Relaxed structures from a DFT study of EtSH adsorbed on Si(100)-(2×1), with one H on each dimer atom

They can include metastable forms and reference structures, such as a clean host or a free molecule. Learned potentials proposed many of the starting structures, and made any amorphous part.

A slab (C2H30SSi56), relaxed in r2SCAN+rVV10 with the first 32 atoms held:
89
Lattice="10.8715 0 0 0 10.8715 0 0 0 31" pbc="T T F"
H 0.806 0.806 5.006
H 6.239 0.804 5
H 1.912 1.912 5.006
H 7.35 1.914 5
H 3.524 3.524 5.006
H 8.957 3.522 5
H 4.63 4.63 5.006
H 10.068 4.632 5
H 0.804 6.239 5
H 6.242 6.242 5.006
H 7.348 7.348 5.006
H 1.914 7.35 5
H 3.522 8.957 5
H 8.959 8.959 5.006
H 4.632 10.068 5
H 10.066 10.066 5.006
Si 0 0 5.928
Si 5.436 0 5.928
Si 2.718 2.718 5.928
Si 8.154 2.718 5.928
Si 0 5.436 5.928
Si 5.436 5.436 5.928
Si 2.718 8.154 5.928
Si 8.154 8.154 5.928
Si 4.077 1.359 7.287
Si 9.513 1.359 7.287
Si 1.359 4.077 7.287
Si 6.795 4.077 7.287
Si 4.077 6.795 7.287
Si 9.513 6.795 7.287
Si 1.359 9.513 7.287
Si 6.795 9.513 7.287
Si 8.131 0.025 8.645
Si 5.461 2.695 8.644
Si 10.848 2.741 8.644
Si 8.177 5.41 8.643
Si 2.696 5.459 8.644
Si 0.023 8.132 8.644
Si 5.413 8.177 8.643
Si 2.74 10.849 8.644
Si 1.356 1.358 9.919
Si 4.08 4.078 9.918
Si 6.795 6.792 9.915
Si 9.514 9.516 9.92
Si 6.799 1.363 10.087
Si 9.509 4.072 10.086
Si 1.357 6.794 10.082
Si 4.079 9.515 10.081
Si 10.866 0.006 11.242
Si 2.719 2.718 11.228
Si 5.441 5.434 11.237
Si 8.155 8.151 11.227
Si 5.439 0.003 11.481
Si 8.155 2.718 11.501
Si 10.868 5.432 11.48
Si 2.719 8.155 11.478
Si 4.003 1.437 12.721
Si 1.434 3.999 12.716
Si 6.722 4.157 12.742
Si 4.152 6.722 12.718
Si 9.434 6.866 12.72
Si 6.873 9.435 12.716
Si 1.286 9.588 12.72
Si 9.586 1.283 12.751
Si 2.218 0.503 13.939
Si 0.521 2.21 13.946
Si 4.917 3.236 13.936
Si 3.216 4.936 13.933
Si 5.938 7.655 13.937
Si 10.373 8.648 13.934
Si 8.667 10.342 13.943
Si 7.641 5.957 13.951
H 2.599 0.128 15.335
H 0.189 2.603 15.347
H 5.259 2.867 15.339
H 2.839 5.31 15.33
H 5.559 8.04 15.33
H 10.748 8.271 15.329
H 8.287 10.668 15.346
H 8.015 5.613 15.353
S 8.365 2.788 16.429
H 6.025 0.92 16.458
H 9.124 1.735 16.773
H 6.284 3.245 17.4
C 6.396 1.084 17.47
C 7.015 2.461 17.61
H 7.128 0.303 17.689
H 5.562 0.969 18.168
H 7.389 2.63 18.621

A slab (C2H30SSi56), relaxed in r2SCAN+rVV10 with the first 32 atoms held:
89
Lattice="10.8715 0 0 0 10.8715 0 0 0 31" pbc="T T F"
H 0.806 0.806 5.006
H 6.239 0.804 5
H 1.912 1.912 5.006
H 7.35 1.914 5
H 3.524 3.524 5.006
H 8.957 3.522 5
H 4.63 4.63 5.006
H 10.068 4.632 5
H 0.804 6.239 5
H 6.242 6.242 5.006
H 7.348 7.348 5.006
H 1.914 7.35 5
H 3.522 8.957 5
H 8.959 8.959 5.006
H 4.632 10.068 5
H 10.066 10.066 5.006
Si 0 0 5.928
Si 5.436 0 5.928
Si 2.718 2.718 5.928
Si 8.154 2.718 5.928
Si 0 5.436 5.928
Si 5.436 5.436 5.928
Si 2.718 8.154 5.928
Si 8.154 8.154 5.928
Si 4.077 1.359 7.287
Si 9.513 1.359 7.287
Si 1.359 4.077 7.287
Si 6.795 4.077 7.287
Si 4.077 6.795 7.287
Si 9.513 6.795 7.287
Si 1.359 9.513 7.287
Si 6.795 9.513 7.287
Si 8.13 0.025 8.643
Si 5.459 2.698 8.644
Si 10.846 2.742 8.643
Si 8.174 5.413 8.644
Si 2.696 5.459 8.645
Si 0.027 8.13 8.642
Si 5.413 8.175 8.644
Si 2.742 10.845 8.642
Si 1.358 1.356 9.912
Si 4.08 4.081 9.922
Si 6.791 6.792 9.922
Si 9.516 9.513 9.911
Si 6.795 1.365 10.084
Si 9.509 4.077 10.085
Si 1.361 6.795 10.086
Si 4.076 9.509 10.084
Si -0.001 0.001 11.231
Si 2.718 2.713 11.223
Si 8.16 8.153 11.223
Si 5.433 5.439 11.252
Si 5.436 0.002 11.476
Si 8.15 2.723 11.493
Si 10.87 5.435 11.482
Si 2.72 8.15 11.492
Si 9.589 1.283 12.725
Si 4.001 1.435 12.716
Si 1.437 3.996 12.71
Si 6.715 4.156 12.747
Si 9.434 6.87 12.723
Si 6.876 9.438 12.703
Si 1.281 9.589 12.724
Si 4.151 6.721 12.753
Si 2.213 0.507 13.938
Si 0.511 2.212 13.938
Si 3.217 4.913 13.947
Si 5.952 7.668 13.946
Si 10.362 8.661 13.939
Si 8.658 10.363 13.936
Si 4.922 3.213 13.954
Si 7.646 5.955 13.957
H 2.593 0.13 15.334
H 0.138 2.594 15.333
H 5.286 2.798 15.339
H 2.773 5.256 15.328
H 8.051 5.588 15.347
H 5.604 8.123 15.32
H 10.739 8.284 15.336
H 8.272 10.734 15.331
H 3.251 7.418 16.326
S 5.409 5.465 17.086
H 6.197 6.513 17.383
C 3.437 7.442 17.401
H 4.184 8.213 17.595
H 3.159 5.318 17.707
C 3.905 6.09 17.906
H 2.511 7.734 17.904
H 4.077 6.104 18.983

A slab (C2H30SSi56), relaxed in r2SCAN+rVV10 with the first 32 atoms held:
89
Lattice="10.8715 0 0 0 10.8715 0 0 0 31" pbc="T T F"
H 0.806 0.806 5.006
H 6.239 0.804 5
H 1.912 1.912 5.006
H 7.35 1.914 5
H 3.524 3.524 5.006
H 8.957 3.522 5
H 4.63 4.63 5.006
H 10.068 4.632 5
H 0.804 6.239 5
H 6.242 6.242 5.006
H 7.348 7.348 5.006
H 1.914 7.35 5
H 3.522 8.957 5
H 8.959 8.959 5.006
H 4.632 10.068 5
H 10.066 10.066 5.006
Si 0 0 5.928
Si 5.436 0 5.928
Si 2.718 2.718 5.928
Si 8.154 2.718 5.928
Si 0 5.436 5.928
Si 5.436 5.436 5.928
Si 2.718 8.154 5.928
Si 8.154 8.154 5.928
Si 4.077 1.359 7.287
Si 9.513 1.359 7.287
Si 1.359 4.077 7.287
Si 6.795 4.077 7.287
Si 4.077 6.795 7.287
Si 9.513 6.795 7.287
Si 1.359 9.513 7.287
Si 6.795 9.513 7.287
Si 8.131 0.025 8.643
Si 5.46 2.695 8.643
Si 10.848 2.741 8.645
Si 8.177 5.413 8.645
Si 2.694 5.459 8.643
Si 0.023 8.131 8.643
Si 5.413 8.177 8.644
Si 2.741 10.849 8.644
Si 1.359 1.359 9.919
Si 4.078 4.078 9.915
Si 6.795 6.795 9.919
Si 9.512 9.513 9.915
Si 6.797 1.362 10.083
Si 9.512 4.077 10.086
Si 1.357 6.793 10.083
Si 4.077 9.513 10.084
Si 2.721 2.719 11.231
Si 5.435 5.434 11.234
Si 8.155 8.156 11.232
Si -0.001 10.87 11.233
Si 5.439 0.003 11.481
Si 8.153 2.721 11.49
Si 10.87 5.437 11.488
Si 2.716 8.151 11.481
Si 9.587 1.278 12.728
Si 4.007 1.439 12.722
Si 1.439 4.002 12.725
Si 6.717 4.157 12.732
Si 4.149 6.717 12.723
Si 9.433 6.874 12.728
Si 6.873 9.441 12.721
Si 1.281 9.584 12.722
Si 2.223 0.497 13.934
Si 0.523 2.197 13.927
Si 3.227 4.928 13.948
Si 7.634 5.959 13.942
Si 5.934 7.657 13.935
Si 10.364 8.661 13.948
Si 4.931 3.224 13.952
Si 8.659 10.363 13.952
H 2.592 0.127 15.332
H 0.171 2.556 15.331
H 5.306 2.84 15.345
H 2.844 5.307 15.341
H 7.988 5.594 15.34
H 5.557 8.035 15.33
H 10.745 8.28 15.341
H 8.28 10.744 15.344
H 8.72 2.891 15.745
H 10.502 4.894 16
S 8.32 3.028 17.022
C 10.342 4.983 17.078
H 9.593 5.757 17.241
H 10.664 2.89 17.546
H 0.412 5.307 17.53
C 9.901 3.659 17.675
H 9.72 3.756 18.747

A slab (C2H30SSi56), relaxed in r2SCAN+rVV10 with the first 32 atoms held:
89
Lattice="10.8715 0 0 0 10.8715 0 0 0 31" pbc="T T F"
H 0.806 0.806 5.006
H 6.239 0.804 5
H 1.912 1.912 5.006
H 7.35 1.914 5
H 3.524 3.524 5.006
H 8.957 3.522 5
H 4.63 4.63 5.006
H 10.068 4.632 5
H 0.804 6.239 5
H 6.242 6.242 5.006
H 7.348 7.348 5.006
H 1.914 7.35 5
H 3.522 8.957 5
H 8.959 8.959 5.006
H 4.632 10.068 5
H 10.066 10.066 5.006
Si 0 0 5.928
Si 5.436 0 5.928
Si 2.718 2.718 5.928
Si 8.154 2.718 5.928
Si 0 5.436 5.928
Si 5.436 5.436 5.928
Si 2.718 8.154 5.928
Si 8.154 8.154 5.928
Si 4.077 1.359 7.287
Si 9.513 1.359 7.287
Si 1.359 4.077 7.287
Si 6.795 4.077 7.287
Si 4.077 6.795 7.287
Si 9.513 6.795 7.287
Si 1.359 9.513 7.287
Si 6.795 9.513 7.287
Si 8.131 0.024 8.643
Si 5.46 2.695 8.643
Si 10.848 2.741 8.645
Si 8.177 5.413 8.645
Si 2.694 5.459 8.643
Si 0.023 8.13 8.643
Si 5.413 8.178 8.644
Si 2.74 10.849 8.644
Si 1.359 1.36 9.92
Si 4.076 4.077 9.915
Si 6.795 6.795 9.919
Si 9.513 9.514 9.916
Si 6.797 1.362 10.083
Si 9.512 4.077 10.087
Si 1.357 6.793 10.083
Si 4.076 9.513 10.085
Si 10.87 -0.001 11.234
Si 2.719 2.72 11.233
Si 5.433 5.436 11.232
Si 8.154 8.157 11.232
Si 5.438 0.004 11.482
Si 8.155 2.718 11.489
Si 0 5.435 11.489
Si 2.714 8.152 11.482
Si 9.592 1.282 12.73
Si 4.003 1.437 12.723
Si 1.436 3.998 12.729
Si 6.714 4.153 12.726
Si 4.146 6.717 12.722
Si 9.437 6.876 12.727
Si 6.873 9.443 12.722
Si 1.28 9.586 12.723
Si 2.218 0.499 13.937
Si 0.519 2.2 13.944
Si 4.925 3.228 13.948
Si 7.629 5.959 13.927
Si 5.93 7.659 13.934
Si 8.661 10.366 13.949
Si 3.221 4.931 13.951
Si 10.365 8.662 13.952
H 2.596 0.122 15.331
H 0.166 2.572 15.342
H 5.307 2.849 15.342
H 2.844 5.313 15.344
H 7.983 5.603 15.332
H 5.561 8.028 15.332
H 10.743 8.28 15.345
H 8.278 10.744 15.342
H 8.442 3.19 15.891
H 10.216 5.213 15.866
C 8.543 3.036 16.968
H 9.296 2.263 17.125
S 10.534 5.011 17.158
H 7.583 2.67 17.344
H 8.16 5.091 17.543
C 8.925 4.324 17.671
H 9.041 4.163 18.744
